Relaxed surfaces of CrFeGaO4 (P4122)

Miller indices refer to the conventional cell with roughly a = 5.9 Å, c = 8.4 Å. A slab's termination, or an adsorbate's site, needn't be the most stable one. Unless it was free, the lattice is the bulk crystal's, which may come from another functional.

A (110) slab (8 Cr, 8 Fe, 8 Ga and 32 O atoms), relaxed in r2SCAN+U:
56
Lattice="8.2609 0 0 0 8.4065 0 0 0 22.7892" pbc="T T F"
Ga 3.032 8.32 6.986
O 1.999 1.155 8.233
Fe 6.24 7.379 8.213
Fe 0.039 0.991 8.322
O 6.325 0.972 8.255
O 4.041 3.235 8.332
O 2.105 5.09 8.311
O 0.087 7.513 8.277
O 0.138 2.855 8.427
Cr 2.077 3.132 8.414
Cr 4.081 5.197 8.407
O 5.977 5.426 8.391
O 4.007 7.211 8.364
Ga 5.244 2.117 9.206
Ga 1.042 6.28 9.259
Cr 8.238 3.116 10.347
O 1.98 3.156 10.322
O 6.269 3.255 10.307
O 4.174 5.311 10.333
Cr 6.194 5.271 10.304
Fe 4.106 7.42 10.296
Fe 2.053 1.019 10.366
O 4.16 1.004 10.395
O 8.185 5.167 10.358
O 6.121 7.27 10.394
O 0.002 1.137 10.472
O 2.1 7.312 10.468
Ga 3.059 4.229 11.404
Ga 7.189 8.386 11.398
O 4.135 3.074 12.331
O 6.231 5.303 12.334
O 0.03 3.204 12.406
Fe 6.185 3.189 12.437
O 1.989 5.345 12.407
O 4.054 7.448 12.443
O 2.139 0.953 12.494
Cr 4.107 1.093 12.454
O 6.11 1.054 12.478
Fe 8.236 5.196 12.505
O 0.042 7.303 12.469
Cr 2.064 7.342 12.498
Ga 5.17 6.333 13.542
Ga 1.113 2.091 13.595
Cr 6.205 1.075 14.387
O 4.267 1.356 14.373
O 8.138 5.404 14.439
O 1.846 7.186 14.411
Cr 8.21 7.417 14.394
O 8.167 0.972 14.464
O 2.194 3.233 14.547
Fe 4.169 3.217 14.476
O 4.22 5.098 14.528
O 6.232 7.525 14.489
O 6.129 3.052 14.571
Fe 2.106 5.232 14.592
Ga 7.142 4.31 15.817

A (110) slab (8 Cr, 8 Fe, 8 Ga and 32 O atoms), relaxed in r2SCAN+U:
56
Lattice="8.2609 0 0 0 8.4065 0 0 0 22.7892" pbc="T T F"
Ga 3.166 0.026 5.668
O 1.91 1.167 6.905
O 4.194 7.25 6.911
O 6.318 0.971 7.028
O 4.045 3.264 7.023
O 2.13 5.131 7.027
O 8.194 7.45 6.974
Fe 0.007 1.044 7.056
Cr 2.069 3.171 7.134
Cr 4.108 5.236 7.134
Fe 6.246 7.384 7.128
O 0.13 2.954 7.175
O 6.017 5.458 7.173
Ga 5.211 2.158 7.969
Ga 0.986 6.264 7.966
O 1.997 3.148 9.046
Fe 2.084 1.009 9.071
O 4.151 1.098 9.134
Cr 8.248 3.133 9.093
O 6.267 3.26 9.075
O 8.172 5.147 9.051
O 4.19 5.246 9.051
Cr 6.193 5.254 9.11
O 2.021 7.322 9.144
O 6.187 7.283 9.116
Fe 4.065 7.393 9.055
O 0.009 1.139 9.16
Ga 3.078 4.213 10.126
Ga 7.233 0.01 10.158
O 0.029 3.118 11.138
O 2.039 5.342 11.121
O 6.16 5.301 11.15
O 2.14 0.943 11.23
O 6.121 1.044 11.232
Cr 4.118 1.052 11.173
O 4.126 3.08 11.167
Fe 6.247 3.189 11.229
Fe 8.226 5.213 11.211
Cr 2.062 7.336 11.189
O 0.053 7.351 11.236
O 4.044 7.463 11.208
Ga 1.066 2.061 12.315
Ga 5.099 6.36 12.313
Cr 6.203 1.032 13.149
O 4.293 1.256 13.11
O 1.919 7.155 13.107
Cr 8.241 7.373 13.148
Fe 4.068 3.181 13.156
Fe 2.042 5.246 13.226
O 8.182 0.927 13.253
O 2.117 3.249 13.308
O 3.988 5.177 13.253
O 6.265 7.466 13.258
O 6.114 3.045 13.376
O 0.141 5.37 13.378
Ga 7.172 4.203 14.626

A (110) slab with OH added as an adsorbate (8 Cr, 8 Fe, 8 Ga, 1 H and 33 O atoms, net moment 1 μB), relaxed in r2SCAN+U with the first 15 atoms held:
58
Lattice="8.2609 0 0 0 8.4065 0 0 0 22.7892" pbc="T T F"
Ga 3.166 0.026 5.668
O 1.91 1.167 6.905
O 4.194 7.25 6.911
O 6.318 0.971 7.028
O 4.045 3.264 7.023
O 2.13 5.131 7.027
O 8.194 7.45 6.974
Fe 0.007 1.044 7.056
Cr 2.069 3.171 7.134
Cr 4.108 5.236 7.134
Fe 6.246 7.384 7.128
O 0.13 2.954 7.175
O 6.017 5.458 7.173
Ga 5.211 2.158 7.969
Ga 0.986 6.264 7.966
Fe 2.095 1.007 9.071
O 4.152 1.092 9.118
Cr 8.251 3.13 9.081
O 1.994 3.168 9.053
O 6.274 3.26 9.06
O 4.179 5.244 9.061
O 8.188 5.16 9.115
Cr 6.19 5.254 9.098
O 2.026 7.303 9.147
O 6.191 7.282 9.108
Fe 4.066 7.391 9.062
O 0.018 1.144 9.174
Ga 7.238 0.001 10.157
Ga 3.064 4.226 10.167
O 4.135 3.074 11.138
O 0.026 3.197 11.126
O 6.229 5.308 11.081
O 2.136 0.944 11.211
O 6.129 1.044 11.213
Cr 4.12 1.053 11.174
Fe 6.208 3.178 11.206
O 2.017 5.326 11.236
O 0.052 7.295 11.213
Cr 2.075 7.337 11.209
O 4.059 7.455 11.208
Fe 8.227 5.192 11.273
Ga 1.086 2.074 12.308
Ga 5.164 6.366 12.301
Cr 6.205 1.057 13.137
O 4.296 1.278 13.092
O 1.862 7.162 13.105
Cr 8.214 7.405 13.146
O 8.186 0.954 13.203
Fe 4.095 3.216 13.165
O 2.139 3.28 13.204
O 4.215 5.123 13.208
O 8.13 5.405 13.172
O 6.263 7.518 13.239
O 6.153 3.031 13.323
Fe 2.098 5.273 13.351
Ga 7.087 4.279 14.57
O 2.144 5.3 15.152
H 1.283 5.039 15.509

A (110) slab with OH added as an adsorbate (8 Cr, 8 Fe, 8 Ga, 1 H and 33 O atoms, net moment 3 μB), relaxed in r2SCAN+U with the first 15 atoms held:
58
Lattice="8.2609 0 0 0 8.4065 0 0 0 22.7892" pbc="T T F"
Ga 3.166 0.026 5.668
O 1.91 1.167 6.905
O 4.194 7.25 6.911
O 6.318 0.971 7.028
O 4.045 3.264 7.023
O 2.13 5.131 7.027
O 8.194 7.45 6.974
Fe 0.007 1.044 7.056
Cr 2.069 3.171 7.134
Cr 4.108 5.236 7.134
Fe 6.246 7.384 7.128
O 0.13 2.954 7.175
O 6.017 5.458 7.173
Ga 5.211 2.158 7.969
Ga 0.986 6.264 7.966
Fe 2.093 1.007 9.065
O 4.151 1.094 9.116
Cr 8.248 3.128 9.081
O 1.992 3.165 9.05
O 6.272 3.262 9.061
O 4.182 5.245 9.06
O 8.185 5.16 9.116
Cr 6.189 5.255 9.105
O 2.026 7.309 9.131
O 6.193 7.28 9.108
Fe 4.066 7.394 9.055
O 0.013 1.142 9.174
Ga 3.068 4.221 10.161
Ga 7.237 8.405 10.163
O 4.137 3.075 11.133
O 0.015 3.198 11.122
O 6.236 5.312 11.109
O 2.135 0.947 11.201
O 6.128 1.045 11.217
Cr 4.118 1.058 11.17
Fe 6.201 3.179 11.212
O 2.014 5.33 11.206
O 0.057 7.292 11.212
Cr 2.081 7.339 11.196
O 4.062 7.467 11.192
Fe 8.239 5.194 11.257
Ga 1.076 2.068 12.3
Ga 5.137 6.377 12.31
Cr 6.197 1.049 13.14
O 4.293 1.277 13.088
O 1.889 7.165 13.079
Cr 8.252 7.395 13.15
O 8.181 0.946 13.201
Fe 4.058 3.228 13.17
O 2.124 3.277 13.183
O 4.096 5.157 13.162
O 0.008 5.385 13.179
O 6.275 7.498 13.241
O 6.132 3.045 13.325
Fe 2.073 5.271 13.307
Ga 7.202 4.186 14.574
O 2.153 5.273 15.095
H 1.3 5.025 15.472

A (110) slab with OH added as an adsorbate (8 Cr, 8 Fe, 8 Ga, 1 H and 33 O atoms, net moment 1 μB), relaxed in r2SCAN+U with the first 15 atoms held:
58
Lattice="8.2609 0 0 0 8.4065 0 0 0 22.7892" pbc="T T F"
Ga 3.166 0.026 5.668
O 1.91 1.167 6.905
O 4.194 7.25 6.911
O 6.318 0.971 7.028
O 4.045 3.264 7.023
O 2.13 5.131 7.027
O 8.194 7.45 6.974
Fe 0.007 1.044 7.056
Cr 2.069 3.171 7.134
Cr 4.108 5.236 7.134
Fe 6.246 7.384 7.128
O 0.13 2.954 7.175
O 6.017 5.458 7.173
Ga 5.211 2.158 7.969
Ga 0.986 6.264 7.966
Fe 2.095 1.004 9.08
O 4.15 1.09 9.116
Cr 8.254 3.126 9.083
O 1.994 3.166 9.05
O 6.274 3.258 9.064
O 4.176 5.245 9.06
O 8.185 5.158 9.111
Cr 6.185 5.254 9.096
O 6.193 7.281 9.107
Fe 4.065 7.391 9.061
O 0.021 1.142 9.172
O 2.023 7.299 9.156
Ga 7.243 -0.001 10.159
Ga 3.06 4.227 10.165
O 4.126 3.07 11.129
O 0.044 3.196 11.13
O 6.218 5.311 11.073
O 2.137 0.947 11.229
O 6.132 1.042 11.211
Cr 4.121 1.052 11.175
Fe 6.214 3.176 11.204
Fe 8.209 5.197 11.245
O 2.015 5.317 11.245
O 0.059 7.299 11.217
Cr 2.079 7.334 11.227
O 4.059 7.458 11.206
Ga 1.093 2.086 12.333
Ga 5.165 6.375 12.303
Cr 6.217 1.056 13.137
O 4.307 1.275 13.088
Fe 4.118 3.222 13.146
O 8.117 5.404 13.128
O 1.882 7.142 13.118
O 8.199 0.948 13.215
O 4.194 5.123 13.171
Cr 8.226 7.389 13.155
O 6.269 7.515 13.243
O 6.164 3.03 13.299
O 2.157 3.277 13.269
Fe 2.081 5.258 13.372
Ga 7.108 4.313 14.564
O 1.923 5.382 15.162
H 1.68 4.527 15.539

A (110) slab with OH added as an adsorbate (8 Cr, 8 Fe, 8 Ga, 1 H and 33 O atoms, net moment 1 μB), relaxed in r2SCAN+U with the first 15 atoms held:
58
Lattice="8.2609 0 0 0 8.4065 0 0 0 22.7892" pbc="T T F"
Ga 3.166 0.026 5.668
O 1.91 1.167 6.905
O 4.194 7.25 6.911
O 6.318 0.971 7.028
O 4.045 3.264 7.023
O 2.13 5.131 7.027
O 8.194 7.45 6.974
Fe 0.007 1.044 7.056
Cr 2.069 3.171 7.134
Cr 4.108 5.236 7.134
Fe 6.246 7.384 7.128
O 0.13 2.954 7.175
O 6.017 5.458 7.173
Ga 5.211 2.158 7.969
Ga 0.986 6.264 7.966
O 1.994 3.165 9.049
Fe 2.094 1.004 9.08
O 4.149 1.089 9.115
Cr 8.254 3.125 9.084
O 6.274 3.258 9.066
O 4.176 5.244 9.059
O 8.185 5.157 9.111
Cr 6.185 5.254 9.096
O 6.193 7.281 9.107
Fe 4.064 7.391 9.06
O 0.021 1.141 9.172
O 2.023 7.299 9.157
Ga 7.242 -0.001 10.159
Ga 3.061 4.226 10.163
O 4.127 3.069 11.128
O 0.045 3.196 11.13
O 6.215 5.309 11.074
O 2.136 0.946 11.23
O 6.131 1.041 11.21
Cr 4.12 1.05 11.174
Fe 6.217 3.176 11.207
Fe 8.208 5.196 11.243
O 2.013 5.316 11.24
O 0.059 7.297 11.215
Cr 2.077 7.331 11.228
O 4.057 7.457 11.204
Ga 1.094 2.086 12.335
Ga 5.159 6.375 12.302
Cr 6.216 1.056 13.136
O 4.306 1.273 13.087
Fe 4.123 3.219 13.143
O 8.123 5.406 13.127
O 1.883 7.136 13.123
O 8.197 0.948 13.212
O 4.182 5.125 13.171
Cr 8.226 7.39 13.151
O 6.269 7.514 13.24
O 6.162 3.03 13.303
O 2.162 3.274 13.271
Fe 2.066 5.246 13.371
Ga 7.063 4.364 14.576
O 1.902 5.343 15.17
H 1.954 4.465 15.565

A (110) slab with OH added as an adsorbate (8 Cr, 8 Fe, 8 Ga, 1 H and 33 O atoms, net moment 1 μB), relaxed in r2SCAN+U with the first 15 atoms held:
58
Lattice="8.2609 0 0 0 8.4065 0 0 0 22.7892" pbc="T T F"
Ga 3.166 0.026 5.668
O 1.91 1.167 6.905
O 4.194 7.25 6.911
O 6.318 0.971 7.028
O 4.045 3.264 7.023
O 2.13 5.131 7.027
O 8.194 7.45 6.974
Fe 0.007 1.044 7.056
Cr 2.069 3.171 7.134
Cr 4.108 5.236 7.134
Fe 6.246 7.384 7.128
O 0.13 2.954 7.175
O 6.017 5.458 7.173
Ga 5.211 2.158 7.969
Ga 0.986 6.264 7.966
O 1.996 3.153 9.048
O 4.195 5.242 9.048
Fe 2.086 1.005 9.067
O 4.149 1.09 9.117
Cr 8.255 3.135 9.087
O 6.263 3.246 9.131
O 8.172 5.146 9.052
Cr 6.196 5.257 9.1
O 2.024 7.318 9.134
O 6.192 7.276 9.12
Fe 4.064 7.387 9.058
O 0.008 1.145 9.151
Ga 3.08 4.218 10.139
Ga 7.237 0.017 10.154
O 4.147 3.062 11.128
O 8.232 3.11 11.118
O 6.164 5.212 11.137
O 2.052 5.338 11.144
O 2.123 0.942 11.212
Cr 4.098 1.037 11.167
O 6.111 1.097 11.191
Fe 0.012 5.226 11.224
Cr 2.073 7.324 11.19
O 0.052 7.357 11.219
O 4.063 7.44 11.202
Fe 6.249 3.21 11.271
Ga 1.045 2.058 12.318
Ga 5.103 6.322 12.34
Cr 6.167 1.01 13.121
O 4.25 1.214 13.097
O 6.035 2.975 13.127
O 1.926 7.179 13.089
Cr 8.251 7.393 13.137
O 8.149 0.946 13.232
Fe 4.053 3.172 13.152
O 2.116 3.257 13.22
O 6.268 7.458 13.217
O 4.033 5.136 13.256
O 0.093 5.434 13.316
Fe 2.055 5.286 13.384
Ga 7.963 4.551 15.125
O 1.555 5.243 15.365
H 2.103 4.949 16.096

A (110) slab with OH added as an adsorbate (8 Cr, 8 Fe, 8 Ga, 1 H and 33 O atoms, net moment 1 μB), relaxed in r2SCAN+U with the first 15 atoms held:
58
Lattice="8.2609 0 0 0 8.4065 0 0 0 22.7892" pbc="T T F"
Ga 3.166 0.026 5.668
O 1.91 1.167 6.905
O 4.194 7.25 6.911
O 6.318 0.971 7.028
O 4.045 3.264 7.023
O 2.13 5.131 7.027
O 8.194 7.45 6.974
Fe 0.007 1.044 7.056
Cr 2.069 3.171 7.134
Cr 4.108 5.236 7.134
Fe 6.246 7.384 7.128
O 0.13 2.954 7.175
O 6.017 5.458 7.173
Ga 5.211 2.158 7.969
Ga 0.986 6.264 7.966
O 1.992 3.157 9.046
Fe 2.09 1.008 9.068
O 4.152 1.092 9.117
Cr 8.25 3.127 9.082
O 6.273 3.261 9.066
O 4.186 5.245 9.056
O 8.181 5.159 9.114
Cr 6.189 5.256 9.105
O 2.023 7.319 9.133
O 6.19 7.28 9.109
Fe 4.063 7.391 9.055
O 0.011 1.144 9.173
Ga 3.054 4.233 10.149
Ga 7.237 0 10.159
O 4.124 3.08 11.131
O 0.037 3.197 11.133
O 6.233 5.308 11.114
O 2.136 0.954 11.21
O 6.126 1.046 11.212
Cr 4.116 1.051 11.163
Fe 6.216 3.179 11.207
O 2.003 5.349 11.151
O 0.054 7.299 11.213
Cr 2.075 7.334 11.198
O 4.059 7.458 11.199
Fe 0.008 5.19 11.259
Ga 1.099 2.08 12.325
Ga 5.142 6.367 12.306
Cr 6.2 1.054 13.134
O 4.292 1.266 13.084
Fe 4.084 3.203 13.132
O 1.881 7.203 13.106
Cr 8.242 7.413 13.144
O 8.178 0.961 13.204
O 4.098 5.161 13.214
O 0.005 5.395 13.173
O 6.271 7.501 13.238
O 6.126 3.045 13.316
O 2.139 3.273 13.264
Fe 2.105 5.322 13.607
Ga 7.141 4.289 14.582
O 1.946 5.386 15.435
H 1.774 4.584 15.935

A (110) slab with O added as an adsorbate (8 Cr, 8 Fe, 8 Ga and 33 O atoms, net moment 2 μB), relaxed in r2SCAN+U with the first 15 atoms held:
57
Lattice="8.2609 0 0 0 8.4065 0 0 0 22.7892" pbc="T T F"
Ga 3.166 0.026 5.668
O 1.91 1.167 6.905
O 4.194 7.25 6.911
O 6.318 0.971 7.028
O 4.045 3.264 7.023
O 2.13 5.131 7.027
O 8.194 7.45 6.974
Fe 0.007 1.044 7.056
Cr 2.069 3.171 7.134
Cr 4.108 5.236 7.134
Fe 6.246 7.384 7.128
O 0.13 2.954 7.175
O 6.017 5.458 7.173
Ga 5.211 2.158 7.969
Ga 0.986 6.264 7.966
O 8.163 5.144 9.028
Fe 2.099 0.991 9.063
O 2.002 3.147 9.057
Cr 8.244 3.124 9.081
O 6.264 3.256 9.075
O 4.172 5.242 9.05
Cr 6.168 5.251 9.109
O 6.175 7.288 9.119
Fe 4.064 7.385 9.082
O 0.014 1.139 9.153
O 4.17 1.092 9.16
O 2.027 7.298 9.167
Ga 7.216 0.031 10.149
Ga 3.067 4.224 10.162
O 0 3.094 11.11
Fe 8.238 5.237 11.098
O 6.08 5.281 11.125
O 2.181 0.901 11.21
Cr 4.153 1.058 11.202
O 4.161 3.092 11.177
Fe 6.248 3.228 11.249
O 2.048 5.32 11.213
Cr 2.067 7.292 11.231
O 0.053 7.392 11.209
O 6.149 1.083 11.266
O 4.046 7.462 11.262
Ga 1.062 1.992 12.209
Ga 5.089 6.329 12.361
O 2.101 3.213 13.115
Fe 3.993 3.224 13.146
O 8.05 5.447 13.069
Cr 8.175 7.394 13.115
Cr 6.266 1.064 13.19
O 4.376 1.371 13.152
O 1.813 7.096 13.178
O 8.215 0.936 13.259
O 6.214 7.527 13.261
O 4.031 5.142 13.371
O 6.387 3.056 13.599
Fe 1.94 5.207 13.568
Ga 7.753 4.055 14.23
O 0.946 4.529 15.132

A (110) slab with O added as an adsorbate (8 Cr, 8 Fe, 8 Ga and 33 O atoms, net moment 2 μB), relaxed in r2SCAN+U with the first 15 atoms held:
57
Lattice="8.2609 0 0 0 8.4065 0 0 0 22.7892" pbc="T T F"
Ga 3.166 0.026 5.668
O 1.91 1.167 6.905
O 4.194 7.25 6.911
O 6.318 0.971 7.028
O 4.045 3.264 7.023
O 2.13 5.131 7.027
O 8.194 7.45 6.974
Fe 0.007 1.044 7.056
Cr 2.069 3.171 7.134
Cr 4.108 5.236 7.134
Fe 6.246 7.384 7.128
O 0.13 2.954 7.175
O 6.017 5.458 7.173
Ga 5.211 2.158 7.969
Ga 0.986 6.264 7.966
O 1.989 3.147 9.048
Fe 2.122 0.997 9.051
Cr 8.229 3.112 9.062
O 6.259 3.257 9.08
O 4.173 5.248 9.054
Cr 6.159 5.246 9.109
O 8.163 5.158 9.086
O 2.032 7.31 9.143
O 6.185 7.284 9.116
Fe 4.076 7.398 9.085
O 0.02 1.137 9.176
O 4.18 1.096 9.158
Ga 7.215 0.019 10.162
Ga 3.081 4.198 10.161
O 8.239 3.189 11.058
Fe 0.017 5.209 11.126
O 2.019 5.334 11.148
O 6.178 5.305 11.123
O 2.187 0.927 11.187
Cr 4.169 1.097 11.244
O 4.134 3.102 11.189
O 0.064 7.302 11.174
Cr 2.094 7.315 11.202
O 6.174 1.084 11.278
Fe 6.178 3.222 11.335
O 4.07 7.468 11.252
Ga 1.039 1.996 12.161
Ga 5.127 6.35 12.369
O 8.182 5.407 12.995
O 1.868 7.187 13.134
Cr 8.212 7.363 13.109
O 8.248 0.863 13.168
Cr 6.32 1.088 13.209
O 4.411 1.378 13.167
O 1.725 3.25 13.282
Fe 3.99 3.24 13.35
O 6.261 7.516 13.257
O 4.045 5.198 13.365
O 6.714 3.01 13.591
Fe 2.106 5.373 13.671
Ga 8.245 3.883 14.133
O 1.1 4.871 15.192

A (110) slab (8 Cr, 8 Fe, 8 Ga and 32 O atoms, net moment 2 μB), relaxed in r2SCAN+U with the first 15 atoms held:
56
Lattice="8.2609 0 0 0 8.4065 0 0 0 22.7892" pbc="T T F"
Ga 3.166 0.026 5.668
O 1.91 1.167 6.905
O 4.194 7.25 6.911
O 6.318 0.971 7.028
O 4.045 3.264 7.023
O 2.13 5.131 7.027
O 8.194 7.45 6.974
Fe 0.007 1.044 7.056
Cr 2.069 3.171 7.134
Cr 4.108 5.236 7.134
Fe 6.246 7.384 7.128
O 0.13 2.954 7.175
O 6.017 5.458 7.173
Ga 5.211 2.158 7.969
Ga 0.986 6.264 7.966
O 1.991 3.151 9.043
Fe 2.109 1.005 9.07
O 4.164 1.102 9.15
Cr 8.244 3.121 9.073
O 6.269 3.258 9.067
O 8.175 5.16 9.102
O 4.182 5.25 9.054
Cr 6.179 5.251 9.1
O 2.027 7.317 9.144
O 6.188 7.28 9.11
Fe 4.069 7.402 9.082
O 0.022 1.139 9.177
Ga 3.083 4.2 10.144
Ga 7.231 0.002 10.156
O 0.013 3.194 11.092
O 2.002 5.324 11.14
O 6.221 5.303 11.102
O 2.158 0.963 11.231
Cr 4.138 1.097 11.235
O 6.149 1.053 11.236
O 4.113 3.1 11.182
Fe 6.176 3.188 11.235
Fe 8.247 5.2 11.205
O 0.059 7.289 11.199
Cr 2.087 7.337 11.217
O 4.069 7.465 11.244
Ga 1.051 2.029 12.271
Ga 5.165 6.354 12.341
O 4.361 1.34 13.15
O 8.152 5.407 13.138
O 1.881 7.172 13.118
Cr 8.241 7.371 13.134
O 8.212 0.875 13.196
Cr 6.263 1.023 13.155
Fe 2.201 5.223 13.296
O 6.278 7.494 13.265
O 6.481 2.978 13.411
Fe 4.367 3.272 13.36
O 4.216 5.174 13.361
O 1.503 3.3 13.527
Ga 7.971 3.844 14.178

A (110) slab with O2H added as an adsorbate (8 Cr, 8 Fe, 8 Ga, 1 H and 34 O atoms, net moment 1 μB), relaxed in r2SCAN+U with the first 15 atoms held:
59
Lattice="8.2609 0 0 0 8.4065 0 0 0 22.7892" pbc="T T F"
Ga 3.166 0.026 5.668
O 1.91 1.167 6.905
O 4.194 7.25 6.911
O 6.318 0.971 7.028
O 4.045 3.264 7.023
O 2.13 5.131 7.027
O 8.194 7.45 6.974
Fe 0.007 1.044 7.056
Cr 2.069 3.171 7.134
Cr 4.108 5.236 7.134
Fe 6.246 7.384 7.128
O 0.13 2.954 7.175
O 6.017 5.458 7.173
Ga 5.211 2.158 7.969
Ga 0.986 6.264 7.966
Fe 4.063 7.394 9.049
Fe 2.096 1.008 9.058
O 4.155 1.096 9.122
Cr 8.246 3.128 9.076
O 1.994 3.159 9.052
O 6.272 3.261 9.06
O 4.184 5.241 9.062
O 8.183 5.159 9.112
Cr 6.19 5.252 9.1
O 2.02 7.319 9.139
O 6.19 7.279 9.109
O 0.012 1.144 9.174
Ga 7.233 0.001 10.154
Ga 3.075 4.211 10.175
O 8.257 3.196 11.117
O 6.258 5.316 11.103
O 2.132 0.939 11.196
O 6.126 1.04 11.22
Cr 4.115 1.071 11.173
O 4.136 3.072 11.164
Fe 6.181 3.18 11.22
O 1.999 5.347 11.154
O 0.055 7.292 11.211
Cr 2.075 7.336 11.193
O 4.056 7.475 11.184
Fe 0.004 5.183 11.255
Ga 1.066 2.061 12.271
Ga 5.16 6.387 12.256
Cr 6.201 1.053 13.139
O 4.294 1.258 13.107
O 2.11 3.269 13.13
O 4.107 5.161 13.083
O 1.88 7.18 13.127
Cr 8.238 7.407 13.134
O 8.177 0.947 13.193
O 0.025 5.383 13.199
O 6.273 7.495 13.238
Fe 4.056 3.18 13.288
O 6.138 3.038 13.364
Fe 2.152 5.276 13.461
Ga 7.114 4.304 14.566
O 2.497 4.882 15.315
O 3.484 3.814 15.364
H 4.185 4.256 15.869

A (110) slab with O2H added as an adsorbate (8 Cr, 8 Fe, 8 Ga, 1 H and 34 O atoms, net moment 1 μB), relaxed in r2SCAN+U with the first 15 atoms held:
59
Lattice="8.2609 0 0 0 8.4065 0 0 0 22.7892" pbc="T T F"
Ga 3.166 0.026 5.668
O 1.91 1.167 6.905
O 4.194 7.25 6.911
O 6.318 0.971 7.028
O 4.045 3.264 7.023
O 2.13 5.131 7.027
O 8.194 7.45 6.974
Fe 0.007 1.044 7.056
Cr 2.069 3.171 7.134
Cr 4.108 5.236 7.134
Fe 6.246 7.384 7.128
O 0.13 2.954 7.175
O 6.017 5.458 7.173
Ga 5.211 2.158 7.969
Ga 0.986 6.264 7.966
O 1.992 3.158 9.046
Fe 2.09 1.01 9.067
O 4.152 1.092 9.116
Cr 8.25 3.128 9.082
O 6.272 3.26 9.067
O 4.186 5.244 9.057
O 8.181 5.159 9.114
Cr 6.19 5.255 9.105
O 2.023 7.321 9.131
O 6.19 7.279 9.109
Fe 4.063 7.39 9.055
O 0.011 1.144 9.173
Ga 7.235 0 10.158
Ga 3.055 4.232 10.15
O 4.123 3.077 11.132
O 0.034 3.197 11.133
O 6.236 5.306 11.115
O 2.002 5.354 11.143
O 2.134 0.957 11.207
Cr 4.114 1.049 11.163
O 6.124 1.043 11.213
Fe 6.213 3.178 11.21
O 0.054 7.299 11.211
Cr 2.074 7.34 11.193
O 4.059 7.456 11.197
Fe 0.008 5.188 11.261
Ga 1.095 2.081 12.327
Ga 5.141 6.364 12.305
Cr 6.196 1.05 13.135
O 4.285 1.256 13.086
Fe 4.076 3.194 13.136
O 1.885 7.226 13.104
Cr 8.241 7.411 13.14
O 8.174 0.959 13.205
O 4.094 5.152 13.199
O 0.021 5.395 13.178
O 6.269 7.495 13.238
O 6.118 3.037 13.321
O 2.135 3.274 13.261
Fe 2.115 5.33 13.583
Ga 7.125 4.283 14.603
O 1.828 5.467 15.439
H 2.687 7.107 15.832
O 3.008 6.194 15.852

A (110) slab with O2H added as an adsorbate (8 Cr, 8 Fe, 8 Ga, 1 H and 34 O atoms, net moment 3 μB), relaxed in r2SCAN+U with the first 15 atoms held:
59
Lattice="8.2609 0 0 0 8.4065 0 0 0 22.7892" pbc="T T F"
Ga 3.166 0.026 5.668
O 1.91 1.167 6.905
O 4.194 7.25 6.911
O 6.318 0.971 7.028
O 4.045 3.264 7.023
O 2.13 5.131 7.027
O 8.194 7.45 6.974
Fe 0.007 1.044 7.056
Cr 2.069 3.171 7.134
Cr 4.108 5.236 7.134
Fe 6.246 7.384 7.128
O 0.13 2.954 7.175
O 6.017 5.458 7.173
Ga 5.211 2.158 7.969
Ga 0.986 6.264 7.966
Fe 2.098 1.006 9.06
O 4.155 1.097 9.121
Cr 8.244 3.125 9.076
O 1.994 3.164 9.055
O 6.272 3.262 9.059
O 4.179 5.241 9.064
O 8.183 5.159 9.109
Cr 6.186 5.251 9.099
O 2.023 7.311 9.135
O 6.194 7.279 9.109
Fe 4.065 7.396 9.05
O 0.014 1.141 9.175
Ga 7.235 0 10.161
Ga 3.084 4.202 10.181
O 8.249 3.195 11.108
O 6.247 5.321 11.1
O 2.135 0.935 11.193
O 6.132 1.041 11.226
Cr 4.12 1.075 11.181
O 4.149 3.07 11.16
Fe 6.179 3.182 11.233
Fe 8.228 5.192 11.235
O 1.998 5.333 11.186
O 0.063 7.29 11.21
Cr 2.084 7.339 11.2
O 4.063 7.483 11.18
Ga 1.054 2.056 12.255
Ga 5.151 6.399 12.271
Cr 6.208 1.053 13.146
O 4.301 1.272 13.11
O 2.133 3.262 13.073
O 4.09 5.162 13.053
O 1.916 7.13 13.101
Cr 0.011 7.381 13.142
O 8.193 0.933 13.192
Fe 2.108 5.211 13.218
O 0.046 5.366 13.169
O 6.291 7.489 13.238
Fe 4.054 3.208 13.3
O 6.141 3.042 13.37
Ga 7.168 4.299 14.578
O 2.221 5.023 15.013
O 3.305 4.077 15.312
H 3.99 4.702 15.597

A (110) slab with O2H added as an adsorbate (8 Cr, 8 Fe, 8 Ga, 1 H and 34 O atoms, net moment 1 μB), relaxed in r2SCAN+U with the first 15 atoms held:
59
Lattice="8.2609 0 0 0 8.4065 0 0 0 22.7892" pbc="T T F"
Ga 3.166 0.026 5.668
O 1.91 1.167 6.905
O 4.194 7.25 6.911
O 6.318 0.971 7.028
O 4.045 3.264 7.023
O 2.13 5.131 7.027
O 8.194 7.45 6.974
Fe 0.007 1.044 7.056
Cr 2.069 3.171 7.134
Cr 4.108 5.236 7.134
Fe 6.246 7.384 7.128
O 0.13 2.954 7.175
O 6.017 5.458 7.173
Ga 5.211 2.158 7.969
Ga 0.986 6.264 7.966
O 1.992 3.152 9.049
Fe 4.064 7.398 9.049
Fe 2.096 1.007 9.064
O 4.154 1.098 9.123
Cr 8.243 3.122 9.075
O 6.27 3.261 9.062
O 4.186 5.244 9.06
O 8.177 5.157 9.103
Cr 6.187 5.251 9.1
O 2.018 7.325 9.137
O 6.193 7.279 9.11
O 0.01 1.141 9.176
Ga 7.232 0.001 10.162
Ga 3.081 4.203 10.165
O 8.25 3.195 11.113
O 1.984 5.346 11.097
O 6.257 5.32 11.112
O 2.129 0.934 11.21
O 6.128 1.044 11.226
Cr 4.114 1.078 11.182
O 4.134 3.074 11.162
Fe 6.17 3.186 11.233
Fe 8.259 5.185 11.221
O 0.061 7.29 11.212
Cr 2.083 7.322 11.196
O 4.057 7.481 11.181
Ga 1.053 2.067 12.271
Ga 5.141 6.392 12.27
Cr 6.199 1.056 13.145
O 4.297 1.276 13.108
O 2.099 3.276 13.132
O 4.061 5.168 13.054
O 1.911 7.124 13.114
Cr 8.249 7.393 13.138
O 8.184 0.935 13.196
O 0.07 5.379 13.187
O 6.282 7.491 13.234
Fe 4.037 3.213 13.309
O 6.148 3.044 13.371
Fe 2.07 5.244 13.394
Ga 7.101 4.312 14.574
O 3.504 3.856 15.336
O 2.46 4.872 15.278
H 4.222 4.37 15.739
